Relaxed surfaces of Bi2Fe4O9 (Pbam)

Miller indices refer to the conventional cell with roughly a = 8.0 Å, b = 8.4 Å, c = 6.0 Å. A slab's termination, or an adsorbate's site, needn't be the most stable one. Unless it was free, the lattice is the bulk crystal's, which may come from another functional.

A (100) slab with OH added as an adsorbate (Bi8Fe16HO37, net moment 1 μB), relaxed in r2SCAN with the first 42 atoms held:
62
Lattice="8.4501 0 0 0 12.0115 0 0 0 23.5624" pbc="T T F"
Bi 5.52 0 5.991
Bi 5.52 6.006 5.991
O 3.81 0 7.161
O 3.81 6.006 7.161
O 6.257 1.42 7.253
O 6.257 4.585 7.253
O 6.257 7.426 7.254
O 6.257 10.591 7.254
O 3.588 3.003 7.364
O 3.588 9.009 7.364
Fe 6.684 3.003 8.069
Fe 6.684 9.009 8.069
Fe 4.01 1.533 8.407
Fe 4.01 4.472 8.407
Fe 4.01 7.539 8.407
Fe 4.01 10.478 8.407
O 8.232 3.003 8.959
O 8.232 9.009 8.959
O 5.226 3.003 9.396
O 5.226 9.009 9.396
O 4.812 0 9.62
O 2.477 1.501 9.588
O 2.477 4.505 9.588
O 4.812 6.006 9.62
O 2.477 7.507 9.587
O 2.477 10.511 9.587
Fe 1.349 3.003 9.822
Fe 1.349 9.009 9.822
Bi 6.958 0 9.961
Bi 6.958 6.006 9.961
Bi 2.733 0 11.101
Bi 2.733 6.006 11.101
Fe 5.574 3.003 11.241
Fe 5.574 9.009 11.241
O 0.587 0 11.443
O 0.587 6.006 11.443
O 6.702 1.501 11.475
O 6.702 4.505 11.475
O 6.702 7.507 11.475
O 6.702 10.511 11.475
O 1.001 3.003 11.667
O 1.001 9.009 11.667
O 4.008 3.008 12.12
O 4.06 8.962 12.176
Fe 8.397 10.458 12.528
Fe 8.363 7.575 12.574
Fe 8.219 1.546 12.685
Fe 8.22 4.502 12.686
Fe 2.447 3.016 12.992
O 7.784 9.216 13.536
O 1.892 10.618 13.518
Fe 2.931 9.016 13.574
O 7.769 3.016 13.701
O 1.791 7.492 13.673
O 1.967 1.449 13.821
O 1.957 4.62 13.756
O 8.045 11.94 13.828
O 7.995 6.072 13.894
Bi 1.278 6.065 15.042
Bi 1.33 11.911 14.994
O 3.688 9.132 15.266
H 4.647 9.176 15.307

A (100) slab with OH added as an adsorbate (Bi8Fe16HO37, net moment 1 μB), relaxed in r2SCAN with the first 42 atoms held:
62
Lattice="8.4501 0 0 0 12.0115 0 0 0 23.5624" pbc="T T F"
Bi 5.52 0 5.991
Bi 5.52 6.006 5.991
O 3.81 0 7.161
O 3.81 6.006 7.161
O 6.257 1.42 7.253
O 6.257 4.585 7.253
O 6.257 7.426 7.254
O 6.257 10.591 7.254
O 3.588 3.003 7.364
O 3.588 9.009 7.364
Fe 6.684 3.003 8.069
Fe 6.684 9.009 8.069
Fe 4.01 1.533 8.407
Fe 4.01 4.472 8.407
Fe 4.01 7.539 8.407
Fe 4.01 10.478 8.407
O 8.232 3.003 8.959
O 8.232 9.009 8.959
O 5.226 3.003 9.396
O 5.226 9.009 9.396
O 4.812 0 9.62
O 2.477 1.501 9.588
O 2.477 4.505 9.588
O 4.812 6.006 9.62
O 2.477 7.507 9.587
O 2.477 10.511 9.587
Fe 1.349 3.003 9.822
Fe 1.349 9.009 9.822
Bi 6.958 0 9.961
Bi 6.958 6.006 9.961
Bi 2.733 0 11.101
Bi 2.733 6.006 11.101
Fe 5.574 3.003 11.241
Fe 5.574 9.009 11.241
O 0.587 0 11.443
O 0.587 6.006 11.443
O 6.702 1.501 11.475
O 6.702 4.505 11.475
O 6.702 7.507 11.475
O 6.702 10.511 11.475
O 1.001 3.003 11.667
O 1.001 9.009 11.667
O 4.006 3.031 12.112
O 4.024 8.995 12.145
Fe 8.27 7.562 12.634
Fe 8.238 1.558 12.677
Fe 8.236 4.499 12.657
Fe 8.351 10.58 12.655
Fe 2.447 3.007 12.998
Fe 2.444 9.065 12.989
O 7.756 9.205 13.531
O 1.725 10.638 13.545
O 1.923 1.399 13.683
O 7.754 3.048 13.691
O 1.938 4.642 13.714
O 1.802 7.531 13.828
O 7.954 0.032 13.868
O 7.967 6.072 13.886
Bi 1.231 6 15.069
Bi 1.127 0.256 15.249
H 8.252 2.462 15.387
O 0.271 1.967 16.088

A (100) slab with OH added as an adsorbate (Bi8Fe16HO37, net moment 1 μB), relaxed in HSE06+D4 with the first 42 atoms held:
62
Lattice="8.4501 0 0 0 12.0115 0 0 0 23.5624" pbc="T T F"
Bi 5.52 0 5.991
Bi 5.52 6.006 5.991
O 3.81 0 7.161
O 3.81 6.006 7.161
O 6.257 1.42 7.253
O 6.257 4.585 7.253
O 6.257 7.426 7.254
O 6.257 10.591 7.254
O 3.588 3.003 7.364
O 3.588 9.009 7.364
Fe 6.684 3.003 8.069
Fe 6.684 9.009 8.069
Fe 4.01 1.533 8.407
Fe 4.01 4.472 8.407
Fe 4.01 7.539 8.407
Fe 4.01 10.478 8.407
O 8.232 3.003 8.959
O 8.232 9.009 8.959
O 5.226 3.003 9.396
O 5.226 9.009 9.396
O 4.812 0 9.62
O 2.477 1.501 9.588
O 2.477 4.505 9.588
O 4.812 6.006 9.62
O 2.477 7.507 9.587
O 2.477 10.511 9.587
Fe 1.349 3.003 9.822
Fe 1.349 9.009 9.822
Bi 6.958 0 9.961
Bi 6.958 6.006 9.961
Bi 2.733 0 11.101
Bi 2.733 6.006 11.101
Fe 5.574 3.003 11.241
Fe 5.574 9.009 11.241
O 0.587 0 11.443
O 0.587 6.006 11.443
O 6.702 1.501 11.475
O 6.702 4.505 11.475
O 6.702 7.507 11.475
O 6.702 10.511 11.475
O 1.001 3.003 11.667
O 1.001 9.009 11.667
O 4.008 3 12.115
O 4.057 8.959 12.167
Fe 8.403 10.467 12.523
Fe 8.368 7.577 12.561
Fe 8.222 1.551 12.677
Fe 8.223 4.492 12.681
Fe 2.451 3.011 12.984
O 7.798 9.247 13.535
O 1.89 10.625 13.493
Fe 2.926 9.022 13.561
O 7.775 3.013 13.691
O 1.961 4.617 13.737
O 1.815 7.485 13.676
O 1.958 1.442 13.796
O 8.051 11.94 13.822
O 8.015 6.069 13.896
Bi 1.297 6.052 15.018
Bi 1.335 11.91 14.96
O 3.672 9.169 15.254
H 4.627 9.231 15.312
